Relaxed structures from a DFT study of the reaction SiH3CH3(g) → SiH2CH3* + H* (dissociative adsorption) at two neighbouring rebonded atoms at a step's foot (bare Si and bare Si) on clean Si(001)-2×1 with rebonded SB steps

They can include metastable forms and reference structures, such as a clean host or a free molecule. Learned potentials proposed many of the starting structures, and made any amorphous part.

A slab (CH70Si205), relaxed in r2SCAN+rVV10 with the first 128 atoms held:
276
Lattice="15.3748 0 0 0 30.7495 0 0 0 25" pbc="T T F"
H 1.922 0.789 6
H 5.766 0.789 6
H 9.609 0.789 6
H 13.453 0.789 6
H 1.922 3.055 6
H 5.766 3.055 6
H 9.609 3.055 6
H 13.453 3.055 6
H 1.922 4.633 6
H 5.766 4.633 6
H 9.609 4.633 6
H 13.453 4.633 6
H 1.922 6.899 6
H 5.766 6.899 6
H 9.609 6.899 6
H 13.453 6.899 6
H 1.922 8.476 6
H 5.766 8.476 6
H 9.609 8.476 6
H 13.453 8.476 6
H 1.922 10.742 6
H 5.766 10.742 6
H 9.609 10.742 6
H 13.453 10.742 6
H 1.922 12.32 6
H 5.766 12.32 6
H 9.609 12.32 6
H 13.453 12.32 6
H 1.922 14.586 6
H 5.766 14.586 6
H 9.609 14.586 6
H 13.453 14.586 6
H 1.922 16.164 6
H 5.766 16.164 6
H 9.609 16.164 6
H 13.453 16.164 6
H 1.922 18.43 6
H 5.766 18.43 6
H 9.609 18.43 6
H 13.453 18.43 6
H 1.922 20.007 6
H 5.766 20.007 6
H 9.609 20.007 6
H 13.453 20.007 6
H 1.922 22.273 6
H 5.766 22.273 6
H 9.609 22.273 6
H 13.453 22.273 6
H 1.922 23.851 6
H 5.766 23.851 6
H 9.609 23.851 6
H 13.453 23.851 6
H 1.922 26.117 6
H 5.766 26.117 6
H 9.609 26.117 6
H 13.453 26.117 6
H 1.922 27.695 6
H 5.766 27.695 6
H 9.609 27.695 6
H 13.453 27.695 6
H 1.922 29.961 6
H 5.766 29.961 6
H 9.609 29.961 6
H 13.453 29.961 6
Si 1.922 1.922 6.968
Si 5.766 1.922 6.968
Si 9.609 1.922 6.968
Si 13.453 1.922 6.968
Si 1.922 5.766 6.968
Si 5.766 5.766 6.968
Si 9.609 5.766 6.968
Si 13.453 5.766 6.968
Si 1.922 9.609 6.968
Si 5.766 9.609 6.968
Si 9.609 9.609 6.968
Si 13.453 9.609 6.968
Si 1.922 13.453 6.968
Si 5.766 13.453 6.968
Si 9.609 13.453 6.968
Si 13.453 13.453 6.968
Si 1.922 17.297 6.968
Si 5.766 17.297 6.968
Si 9.609 17.297 6.968
Si 13.453 17.297 6.968
Si 1.922 21.14 6.968
Si 5.766 21.14 6.968
Si 9.609 21.14 6.968
Si 13.453 21.14 6.968
Si 1.922 24.984 6.968
Si 5.766 24.984 6.968
Si 9.609 24.984 6.968
Si 13.453 24.984 6.968
Si 1.922 28.828 6.968
Si 5.766 28.828 6.968
Si 9.609 28.828 6.968
Si 13.453 28.828 6.968
Si 0 1.922 8.327
Si 3.844 1.922 8.327
Si 7.687 1.922 8.327
Si 11.531 1.922 8.327
Si 0 5.766 8.327
Si 3.844 5.766 8.327
Si 7.687 5.766 8.327
Si 11.531 5.766 8.327
Si 0 9.609 8.327
Si 3.844 9.609 8.327
Si 7.687 9.609 8.327
Si 11.531 9.609 8.327
Si 0 13.453 8.327
Si 3.844 13.453 8.327
Si 7.687 13.453 8.327
Si 11.531 13.453 8.327
Si 0 17.297 8.327
Si 3.844 17.297 8.327
Si 7.687 17.297 8.327
Si 11.531 17.297 8.327
Si 0 21.14 8.327
Si 3.844 21.14 8.327
Si 7.687 21.14 8.327
Si 11.531 21.14 8.327
Si 0 24.984 8.327
Si 3.844 24.984 8.327
Si 7.687 24.984 8.327
Si 11.531 24.984 8.327
Si 0 28.828 8.327
Si 3.844 28.828 8.327
Si 7.687 28.828 8.327
Si 11.531 28.828 8.327
Si 0.001 3.834 9.616
Si 7.688 3.834 9.616
Si 3.844 3.854 9.614
Si 11.53 3.854 9.614
Si 3.828 11.529 9.625
Si 7.63 11.519 9.612
Si 11.519 11.531 9.612
Si 15.327 11.517 9.617
Si 0.015 26.907 9.618
Si 3.891 26.922 9.619
Si 7.701 26.907 9.618
Si 11.578 26.922 9.618
Si 3.887 15.372 9.668
Si 7.685 15.376 9.676
Si 11.572 15.372 9.669
Si 15.372 15.375 9.678
Si 3.873 19.219 9.713
Si 7.655 19.216 9.714
Si 11.56 19.219 9.712
Si 15.34 19.216 9.713
Si 3.851 23.059 9.675
Si 7.652 23.063 9.671
Si 11.538 23.059 9.676
Si 15.34 23.063 9.67
Si 0.002 7.702 9.795
Si 3.846 7.716 9.788
Si 7.689 7.701 9.793
Si 11.533 7.714 9.784
Si 0 30.724 9.783
Si 3.841 30.737 9.793
Si 7.685 30.724 9.783
Si 11.529 30.736 9.792
Si 1.923 3.846 10.939
Si 5.765 3.845 10.939
Si 9.611 3.845 10.94
Si 13.452 3.843 10.938
Si 1.883 11.495 10.895
Si 9.567 11.488 10.857
Si 1.955 26.945 10.889
Si 9.643 26.943 10.888
Si 5.727 11.561 10.98
Si 13.419 11.561 10.959
Si 1.952 15.357 10.962
Si 9.637 15.354 10.964
Si 1.919 19.216 11.009
Si 9.608 19.213 11.011
Si 1.903 23.075 10.965
Si 9.589 23.075 10.967
Si 5.804 26.866 10.971
Si 13.491 26.865 10.968
Si 5.788 15.402 11.08
Si 13.473 15.399 11.081
Si 5.749 23.025 11.08
Si 13.437 23.022 11.079
Si 1.929 7.745 11.231
Si 9.619 7.745 11.226
Si 5.765 7.759 11.232
Si 13.448 7.759 11.23
Si 5.762 19.213 11.187
Si 13.448 19.21 11.186
Si 1.913 30.701 11.229
Si 5.768 30.686 11.227
Si 9.599 30.698 11.225
Si 13.457 30.682 11.224
Si 1.918 13.393 12.214
Si 9.603 13.373 12.188
Si 1.929 25.046 12.203
Si 9.619 25.045 12.204
Si 1.94 17.267 12.311
Si 9.628 17.265 12.318
Si 1.909 21.165 12.316
Si 9.597 21.161 12.316
Si 5.797 13.445 12.364
Si 13.47 13.436 12.356
Si 5.735 24.983 12.358
Si 13.424 24.983 12.354
Si 1.817 2.01 12.456
Si 5.866 2.002 12.453
Si 9.501 2.005 12.454
Si 13.558 1.997 12.45
Si 2.03 5.684 12.455
Si 5.663 5.69 12.452
Si 9.714 5.685 12.455
Si 13.349 5.688 12.451
Si 9.509 9.822 12.495
Si 13.561 9.833 12.543
Si 2.004 28.644 12.54
Si 9.692 28.643 12.538
Si 1.828 9.798 12.554
Si 5.886 9.813 12.577
Si 5.753 17.245 12.559
Si 13.441 17.244 12.562
Si 5.778 21.178 12.56
Si 13.468 21.174 12.557
Si 5.661 28.625 12.554
Si 13.349 28.622 12.551
Si 3.844 2.905 13.192
Si 11.531 2.887 13.186
Si 0.001 4.791 13.187
Si 7.687 4.791 13.188
Si 3.849 10.696 13.35
Si 7.684 27.734 13.342
Si 15.371 27.733 13.345
Si 11.517 10.661 13.438
Si 0.032 12.935 13.619
Si 7.734 12.919 13.611
Si 3.808 13.142 13.579
Si 11.475 13.154 13.575
Si 0.038 25.279 13.568
Si 7.728 25.28 13.569
Si 3.802 25.496 13.616
Si 11.494 25.499 13.614
Si 3.739 17.027 13.838
Si 11.428 17.03 13.845
Si 7.788 17.148 13.791
Si 0.104 17.169 13.789
Si 0.111 21.336 13.837
Si 3.747 21.286 13.797
Si 11.438 21.282 13.792
Si 7.797 21.352 13.838
Si 7.684 2.562 13.895
Si 15.371 2.563 13.894
Si 3.847 5.135 13.901
Si 11.532 5.116 13.895
Si 0.017 10.44 14.022
Si 7.745 10.425 14.027
Si 3.816 27.992 13.99
Si 11.504 27.994 13.991
Si 8.644 14.944 14.413
Si 0.942 14.959 14.411
Si 2.882 23.474 14.403
Si 10.588 23.475 14.407
Si 2.98 19.165 14.565
Si 10.707 19.169 14.606
Si 8.477 19.234 14.706
Si 0.756 19.233 14.785
H 10.324 8.019 15.022
Si 0.657 23.414 15.012
Si 8.361 23.422 15.013
H 13.38 7.82 15.126
H 11.439 10.177 15.121
Si 3.172 14.982 15.051
Si 10.865 14.986 15.063
Si 11.247 8.799 15.87
C 12.927 8.06 16.09
H 13.593 8.736 16.626
H 12.831 7.129 16.655
H 10.604 9.25 17.123

A slab (CH70Si205), relaxed in r2SCAN+rVV10 with the first 128 atoms held:
276
Lattice="15.3748 0 0 0 30.7495 0 0 0 25" pbc="T T F"
H 1.922 0.789 6
H 5.766 0.789 6
H 9.609 0.789 6
H 13.453 0.789 6
H 1.922 3.055 6
H 5.766 3.055 6
H 9.609 3.055 6
H 13.453 3.055 6
H 1.922 4.633 6
H 5.766 4.633 6
H 9.609 4.633 6
H 13.453 4.633 6
H 1.922 6.899 6
H 5.766 6.899 6
H 9.609 6.899 6
H 13.453 6.899 6
H 1.922 8.476 6
H 5.766 8.476 6
H 9.609 8.476 6
H 13.453 8.476 6
H 1.922 10.742 6
H 5.766 10.742 6
H 9.609 10.742 6
H 13.453 10.742 6
H 1.922 12.32 6
H 5.766 12.32 6
H 9.609 12.32 6
H 13.453 12.32 6
H 1.922 14.586 6
H 5.766 14.586 6
H 9.609 14.586 6
H 13.453 14.586 6
H 1.922 16.164 6
H 5.766 16.164 6
H 9.609 16.164 6
H 13.453 16.164 6
H 1.922 18.43 6
H 5.766 18.43 6
H 9.609 18.43 6
H 13.453 18.43 6
H 1.922 20.007 6
H 5.766 20.007 6
H 9.609 20.007 6
H 13.453 20.007 6
H 1.922 22.273 6
H 5.766 22.273 6
H 9.609 22.273 6
H 13.453 22.273 6
H 1.922 23.851 6
H 5.766 23.851 6
H 9.609 23.851 6
H 13.453 23.851 6
H 1.922 26.117 6
H 5.766 26.117 6
H 9.609 26.117 6
H 13.453 26.117 6
H 1.922 27.695 6
H 5.766 27.695 6
H 9.609 27.695 6
H 13.453 27.695 6
H 1.922 29.961 6
H 5.766 29.961 6
H 9.609 29.961 6
H 13.453 29.961 6
Si 1.922 1.922 6.968
Si 5.766 1.922 6.968
Si 9.609 1.922 6.968
Si 13.453 1.922 6.968
Si 1.922 5.766 6.968
Si 5.766 5.766 6.968
Si 9.609 5.766 6.968
Si 13.453 5.766 6.968
Si 1.922 9.609 6.968
Si 5.766 9.609 6.968
Si 9.609 9.609 6.968
Si 13.453 9.609 6.968
Si 1.922 13.453 6.968
Si 5.766 13.453 6.968
Si 9.609 13.453 6.968
Si 13.453 13.453 6.968
Si 1.922 17.297 6.968
Si 5.766 17.297 6.968
Si 9.609 17.297 6.968
Si 13.453 17.297 6.968
Si 1.922 21.14 6.968
Si 5.766 21.14 6.968
Si 9.609 21.14 6.968
Si 13.453 21.14 6.968
Si 1.922 24.984 6.968
Si 5.766 24.984 6.968
Si 9.609 24.984 6.968
Si 13.453 24.984 6.968
Si 1.922 28.828 6.968
Si 5.766 28.828 6.968
Si 9.609 28.828 6.968
Si 13.453 28.828 6.968
Si 0 1.922 8.327
Si 3.844 1.922 8.327
Si 7.687 1.922 8.327
Si 11.531 1.922 8.327
Si 0 5.766 8.327
Si 3.844 5.766 8.327
Si 7.687 5.766 8.327
Si 11.531 5.766 8.327
Si 0 9.609 8.327
Si 3.844 9.609 8.327
Si 7.687 9.609 8.327
Si 11.531 9.609 8.327
Si 0 13.453 8.327
Si 3.844 13.453 8.327
Si 7.687 13.453 8.327
Si 11.531 13.453 8.327
Si 0 17.297 8.327
Si 3.844 17.297 8.327
Si 7.687 17.297 8.327
Si 11.531 17.297 8.327
Si 0 21.14 8.327
Si 3.844 21.14 8.327
Si 7.687 21.14 8.327
Si 11.531 21.14 8.327
Si 0 24.984 8.327
Si 3.844 24.984 8.327
Si 7.687 24.984 8.327
Si 11.531 24.984 8.327
Si 0 28.828 8.327
Si 3.844 28.828 8.327
Si 7.687 28.828 8.327
Si 11.531 28.828 8.327
Si -0.001 3.834 9.617
Si 7.686 3.834 9.615
Si 3.841 3.854 9.614
Si 11.531 3.854 9.614
Si 0.012 11.529 9.626
Si 3.886 11.516 9.615
Si 7.694 11.53 9.611
Si 11.583 11.518 9.611
Si 0.012 26.907 9.619
Si 3.89 26.923 9.619
Si 7.7 26.908 9.618
Si 11.578 26.923 9.619
Si 3.854 15.374 9.675
Si 7.653 15.373 9.672
Si 11.541 15.375 9.674
Si 15.34 15.373 9.672
Si 3.873 19.218 9.716
Si 7.655 19.218 9.711
Si 11.56 19.218 9.716
Si 15.341 19.218 9.71
Si 3.853 23.06 9.674
Si 7.653 23.062 9.672
Si 11.54 23.06 9.674
Si 15.341 23.063 9.672
Si 3.84 7.71 9.784
Si 7.685 7.705 9.795
Si 11.528 7.709 9.783
Si 15.372 7.706 9.8
Si 3.84 30.736 9.792
Si 7.685 30.724 9.783
Si 11.528 30.736 9.792
Si 15.372 30.724 9.783
Si 1.921 3.846 10.94
Si 5.762 3.843 10.938
Si 9.609 3.843 10.936
Si 13.45 3.846 10.94
Si 1.956 11.488 10.895
Si 9.646 11.479 10.856
Si 1.954 26.946 10.888
Si 9.641 26.946 10.888
Si 5.792 11.559 10.956
Si 13.486 11.562 10.977
Si 9.594 15.349 10.963
Si 1.906 15.353 10.964
Si 1.915 19.217 11.011
Si 9.603 19.213 11.012
Si 1.907 23.08 10.965
Si 9.594 23.077 10.965
Si 5.803 26.868 10.971
Si 13.489 26.868 10.973
Si 5.75 15.401 11.082
Si 13.435 15.403 11.081
Si 5.748 23.025 11.08
Si 13.435 23.027 11.08
Si 1.924 7.741 11.234
Si 9.61 7.741 11.227
Si 5.758 7.757 11.229
Si 13.442 7.755 11.233
Si 5.768 19.214 11.185
Si 13.454 19.215 11.186
Si 1.911 30.701 11.228
Si 5.767 30.685 11.225
Si 9.599 30.7 11.227
Si 13.454 30.687 11.226
Si 1.928 13.386 12.212
Si 9.612 13.365 12.184
Si 1.928 25.05 12.204
Si 9.612 25.049 12.202
Si 1.9 17.263 12.311
Si 9.586 17.259 12.315
Si 1.901 21.168 12.313
Si 9.589 21.165 12.314
Si 5.741 13.435 12.354
Si 13.414 13.445 12.363
Si 5.733 24.985 12.356
Si 13.419 24.985 12.36
Si 1.812 2.01 12.456
Si 5.862 2 12.451
Si 9.504 2.008 12.453
Si 13.551 2.002 12.453
Si 2.027 5.68 12.459
Si 5.655 5.688 12.452
Si 9.715 5.679 12.452
Si 13.341 5.687 12.457
Si 5.651 9.83 12.536
Si 9.712 9.817 12.498
Si 2 28.645 12.54
Si 9.686 28.644 12.541
Si 2.021 9.794 12.557
Si 13.329 9.813 12.571
Si 5.776 17.249 12.56
Si 13.459 17.249 12.558
Si 5.775 21.177 12.559
Si 13.461 21.181 12.558
Si 5.662 28.627 12.555
Si 13.348 28.628 12.556
Si 3.84 2.902 13.194
Si 11.528 2.902 13.195
Si 7.683 4.782 13.176
Si 15.37 4.787 13.189
Si 15.369 27.734 13.349
Si 7.696 10.663 13.43
Si 15.37 10.691 13.351
Si 7.681 27.732 13.35
Si 3.81 12.915 13.619
Si 11.478 12.909 13.611
Si 0.033 13.148 13.572
Si 7.737 13.166 13.571
Si 0.037 25.278 13.57
Si 7.723 25.275 13.571
Si 3.803 25.507 13.615
Si 11.485 25.503 13.616
Si 0.104 17.094 13.834
Si 3.742 17.116 13.796
Si 7.792 17.091 13.842
Si 11.428 17.109 13.798
Si 0.105 21.331 13.835
Si 3.743 21.307 13.799
Si 7.793 21.331 13.837
Si 11.43 21.31 13.8
Si 7.681 2.556 13.892
Si 15.367 2.557 13.9
Si 3.845 5.133 13.908
Si 11.526 5.134 13.909
Si 3.831 10.425 14.027
Si 11.478 10.421 14.023
Si 3.814 27.999 13.99
Si 11.501 27.996 13.988
Si 2.879 14.929 14.399
Si 10.54 14.925 14.402
Si 2.881 23.491 14.405
Si 10.55 23.49 14.404
Si 2.902 19.211 14.537
Si 10.598 19.209 14.535
H 8.078 7.791 14.593
Si 0.68 19.212 14.809
Si 8.377 19.212 14.806
Si 0.654 15.012 15.02
Si 0.657 23.414 15.015
Si 8.328 23.413 15.03
H 7.762 10.157 15.106
Si 8.326 15.015 15.052
Si 7.748 8.701 15.714
H 6.34 8.546 16.135
H 9.994 8.924 16.674
C 9 8.722 17.075
H 9.013 7.746 17.567
H 8.757 9.48 17.82

A slab (CH70Si205), relaxed in r2SCAN+rVV10 with the first 128 atoms held:
276
Lattice="15.3748 0 0 0 30.7495 0 0 0 25" pbc="T T F"
H 1.922 0.789 6
H 5.766 0.789 6
H 9.609 0.789 6
H 13.453 0.789 6
H 1.922 3.055 6
H 5.766 3.055 6
H 9.609 3.055 6
H 13.453 3.055 6
H 1.922 4.633 6
H 5.766 4.633 6
H 9.609 4.633 6
H 13.453 4.633 6
H 1.922 6.899 6
H 5.766 6.899 6
H 9.609 6.899 6
H 13.453 6.899 6
H 1.922 8.476 6
H 5.766 8.476 6
H 9.609 8.476 6
H 13.453 8.476 6
H 1.922 10.742 6
H 5.766 10.742 6
H 9.609 10.742 6
H 13.453 10.742 6
H 1.922 12.32 6
H 5.766 12.32 6
H 9.609 12.32 6
H 13.453 12.32 6
H 1.922 14.586 6
H 5.766 14.586 6
H 9.609 14.586 6
H 13.453 14.586 6
H 1.922 16.164 6
H 5.766 16.164 6
H 9.609 16.164 6
H 13.453 16.164 6
H 1.922 18.43 6
H 5.766 18.43 6
H 9.609 18.43 6
H 13.453 18.43 6
H 1.922 20.007 6
H 5.766 20.007 6
H 9.609 20.007 6
H 13.453 20.007 6
H 1.922 22.273 6
H 5.766 22.273 6
H 9.609 22.273 6
H 13.453 22.273 6
H 1.922 23.851 6
H 5.766 23.851 6
H 9.609 23.851 6
H 13.453 23.851 6
H 1.922 26.117 6
H 5.766 26.117 6
H 9.609 26.117 6
H 13.453 26.117 6
H 1.922 27.695 6
H 5.766 27.695 6
H 9.609 27.695 6
H 13.453 27.695 6
H 1.922 29.961 6
H 5.766 29.961 6
H 9.609 29.961 6
H 13.453 29.961 6
Si 1.922 1.922 6.968
Si 5.766 1.922 6.968
Si 9.609 1.922 6.968
Si 13.453 1.922 6.968
Si 1.922 5.766 6.968
Si 5.766 5.766 6.968
Si 9.609 5.766 6.968
Si 13.453 5.766 6.968
Si 1.922 9.609 6.968
Si 5.766 9.609 6.968
Si 9.609 9.609 6.968
Si 13.453 9.609 6.968
Si 1.922 13.453 6.968
Si 5.766 13.453 6.968
Si 9.609 13.453 6.968
Si 13.453 13.453 6.968
Si 1.922 17.297 6.968
Si 5.766 17.297 6.968
Si 9.609 17.297 6.968
Si 13.453 17.297 6.968
Si 1.922 21.14 6.968
Si 5.766 21.14 6.968
Si 9.609 21.14 6.968
Si 13.453 21.14 6.968
Si 1.922 24.984 6.968
Si 5.766 24.984 6.968
Si 9.609 24.984 6.968
Si 13.453 24.984 6.968
Si 1.922 28.828 6.968
Si 5.766 28.828 6.968
Si 9.609 28.828 6.968
Si 13.453 28.828 6.968
Si 0 1.922 8.327
Si 3.844 1.922 8.327
Si 7.687 1.922 8.327
Si 11.531 1.922 8.327
Si 0 5.766 8.327
Si 3.844 5.766 8.327
Si 7.687 5.766 8.327
Si 11.531 5.766 8.327
Si 0 9.609 8.327
Si 3.844 9.609 8.327
Si 7.687 9.609 8.327
Si 11.531 9.609 8.327
Si 0 13.453 8.327
Si 3.844 13.453 8.327
Si 7.687 13.453 8.327
Si 11.531 13.453 8.327
Si 0 17.297 8.327
Si 3.844 17.297 8.327
Si 7.687 17.297 8.327
Si 11.531 17.297 8.327
Si 0 21.14 8.327
Si 3.844 21.14 8.327
Si 7.687 21.14 8.327
Si 11.531 21.14 8.327
Si 0 24.984 8.327
Si 3.844 24.984 8.327
Si 7.687 24.984 8.327
Si 11.531 24.984 8.327
Si 0 28.828 8.327
Si 3.844 28.828 8.327
Si 7.687 28.828 8.327
Si 11.531 28.828 8.327
Si 7.69 3.834 9.617
Si 15.373 3.834 9.617
Si 3.844 3.854 9.615
Si 11.531 3.854 9.614
Si 3.827 11.529 9.627
Si 7.628 11.52 9.609
Si 11.52 11.532 9.61
Si 15.328 11.517 9.615
Si 0.015 26.907 9.618
Si 3.891 26.922 9.619
Si 7.701 26.907 9.618
Si 11.579 26.922 9.618
Si 3.885 15.371 9.669
Si 7.685 15.375 9.676
Si 11.571 15.372 9.67
Si 15.371 15.375 9.678
Si 3.874 19.22 9.713
Si 7.656 19.216 9.714
Si 11.56 19.219 9.711
Si 15.341 19.216 9.713
Si 3.85 23.059 9.676
Si 7.651 23.064 9.67
Si 11.536 23.059 9.677
Si 15.339 23.062 9.671
Si 0.001 7.702 9.795
Si 3.846 7.716 9.788
Si 7.69 7.701 9.794
Si 11.532 7.713 9.783
Si 0 30.723 9.782
Si 3.842 30.737 9.793
Si 7.685 30.723 9.783
Si 11.529 30.736 9.792
Si 1.922 3.846 10.939
Si 5.766 3.844 10.939
Si 9.614 3.845 10.943
Si 13.449 3.845 10.943
Si 1.882 11.494 10.897
Si 9.565 11.492 10.851
Si 1.956 26.943 10.888
Si 9.643 26.942 10.887
Si 5.727 11.561 10.98
Si 13.421 11.561 10.954
Si 1.95 15.355 10.963
Si 9.635 15.355 10.965
Si 1.92 19.215 11.008
Si 9.609 19.213 11.011
Si 1.901 23.073 10.966
Si 9.587 23.076 10.967
Si 5.804 26.865 10.971
Si 13.492 26.864 10.968
Si 5.787 15.4 11.08
Si 13.472 15.4 11.081
Si 5.748 23.026 11.079
Si 13.436 23.022 11.08
Si 1.929 7.744 11.232
Si 9.62 7.744 11.226
Si 5.765 7.758 11.233
Si 13.446 7.758 11.23
Si 5.764 19.213 11.188
Si 13.449 19.211 11.185
Si 1.913 30.701 11.228
Si 5.769 30.686 11.227
Si 9.6 30.698 11.226
Si 13.458 30.682 11.224
Si 1.915 13.392 12.217
Si 9.603 13.374 12.188
Si 1.929 25.044 12.202
Si 9.618 25.046 12.205
Si 1.94 17.267 12.31
Si 9.628 17.266 12.319
Si 1.908 21.162 12.318
Si 9.596 21.161 12.315
Si 5.797 13.443 12.366
Si 13.47 13.435 12.354
Si 5.737 24.983 12.36
Si 13.426 24.982 12.355
Si 1.817 2.01 12.456
Si 5.869 2.002 12.455
Si 9.502 2.004 12.455
Si 13.559 1.995 12.451
Si 2.03 5.683 12.456
Si 5.664 5.689 12.452
Si 9.722 5.683 12.46
Si 13.347 5.69 12.458
Si 9.507 9.83 12.483
Si 13.556 9.834 12.535
Si 2.004 28.643 12.539
Si 9.693 28.642 12.536
Si 1.824 9.796 12.556
Si 5.886 9.812 12.577
Si 5.754 17.243 12.559
Si 13.44 17.246 12.561
Si 5.778 21.181 12.559
Si 13.465 21.174 12.558
Si 5.662 28.624 12.553
Si 13.351 28.622 12.551
Si 3.845 2.903 13.191
Si 11.534 2.883 13.189
Si 0 4.79 13.188
Si 7.69 4.791 13.187
Si 3.847 10.694 13.349
Si 7.685 27.732 13.34
Si 15.373 27.731 13.344
Si 11.515 10.667 13.432
Si 0.028 12.931 13.619
Si 7.735 12.911 13.613
Si 3.806 13.141 13.58
Si 11.477 13.159 13.574
Si 0.04 25.277 13.569
Si 7.73 25.284 13.572
Si 3.803 25.495 13.616
Si 11.494 25.494 13.614
Si 3.739 17.029 13.838
Si 11.428 17.041 13.847
Si 7.787 17.134 13.792
Si 0.103 17.166 13.786
Si 0.107 21.346 13.839
Si 3.747 21.289 13.796
Si 11.434 21.271 13.792
Si 7.795 21.369 13.839
Si 7.686 2.562 13.898
Si 15.372 2.561 13.897
Si 3.849 5.133 13.9
Si 11.536 5.112 13.91
Si 0.006 10.434 14.02
Si 7.748 10.418 14.025
Si 3.816 27.991 13.988
Si 11.505 27.99 13.987
Si 8.652 14.934 14.41
Si 0.939 14.955 14.409
Si 2.88 23.476 14.405
Si 10.59 23.469 14.409
H 10.575 7.935 14.593
Si 2.995 19.168 14.575
Si 8.5 19.238 14.642
Si 10.73 19.171 14.656
Si 0.767 19.239 14.753
Si 0.654 23.418 15.025
Si 8.363 23.43 15.024
H 11.443 10.15 15.088
Si 3.17 14.984 15.05
Si 10.873 14.992 15.063
H 12.83 8.243 15.523
Si 11.408 8.638 15.586
H 9.662 9.145 17.233
C 10.671 8.735 17.281
H 10.618 7.728 17.701
H 11.277 9.353 17.945
